Ba3AlO (Pm-3m)

This crystal was built from Ba3InO (Pm-3m; itself a constructed crystal) by replacing In by Al.

The geometry is from r2SCAN (VASP, 520 eV cutoff) under symmetry constraints. Single-point runs followed with the hybrid HSE06 (VASP). Values from PBEsol (VASP) and the machine-learned potential PET-OMAD-S follow a separate relaxation.

Computing times, on virtual CPUs of a shared AMD EPYC server
Method | k-points | One run
r2SCAN (VASP) | 7×7×7 | 3.1 min on 1 CPU
PBEsol (VASP) | 7×7×7 | 60 s on 1 CPU
revTPSS (VASP) | 7×7×7 | 4 min on 1 CPU
rMS-RPBEl (VASP) | 7×7×7 | 3.1 min on 1 CPU
HSE06 (VASP) | 6×6×6 | 5.8 min on 8 CPUs
PET-OMAD-S | n/a | under 1 s on 1 CPU
One run is the wall time to compute the 5-atom cell from scratch, at fixed geometry with those k-points, plus any analysis of its bands, orbitals and charges, which differs between methods. HSE06 (VASP) takes its exact exchange from every second k-point along each axis.

A machine-learned potential finds that this structure, once disturbed, distorts and gains at least 7 meV per atom. HSE06 tends to make a metal's bands too wide and its moments too large, so a GGA is often nearer to measurement. The density of states is a broadened average over interpolated bands, and can be 20% or more from the value at the Fermi level itself.

Property | r2SCAN | HSE06 | PBEsol | PET-OMAD-S
Formation energy (eV/atom) | −1.221 | n/a | −1.128 | n/a
Volume per atom (Å³) | 32.70 | n/a | 31.18 | 31.63
Bulk modulus (GPa) | n/a | n/a | 37 | 34
Density of states at E_F (states/eV per atom) | 0.96 | 0.82 | 0.94 | n/a
Shear modulus (GPa) | n/a | n/a | 18 | 20
Debye temperature from elasticity (K) | n/a | n/a | 204 | 214

It has no band gap in r2SCAN, and the states at the Fermi level are mainly Al p and Ba d. It has none in HSE06 either.

At 0 K, PBEsol finds no imaginary vibration at the zone centre, though PET-OMAD-S finds it unstable, with imaginary vibration in a supercell of 40 atoms (down to 26i cm⁻¹).

data_Ba3AlO
_symmetry_space_group_name_H-M 'Pm-3m'
_symmetry_Int_Tables_number 221
_cell_length_a 5.468
_cell_length_b 5.468
_cell_length_c 5.468
_cell_angle_alpha 90
_cell_angle_beta 90
_cell_angle_gamma 90
loop_
_atom_site_label
_atom_site_fract_x
_atom_site_fract_y
_atom_site_fract_z
O1 0.5 0.5 0.5
Al1 0 0 0
Ba1 0 0.5 0.5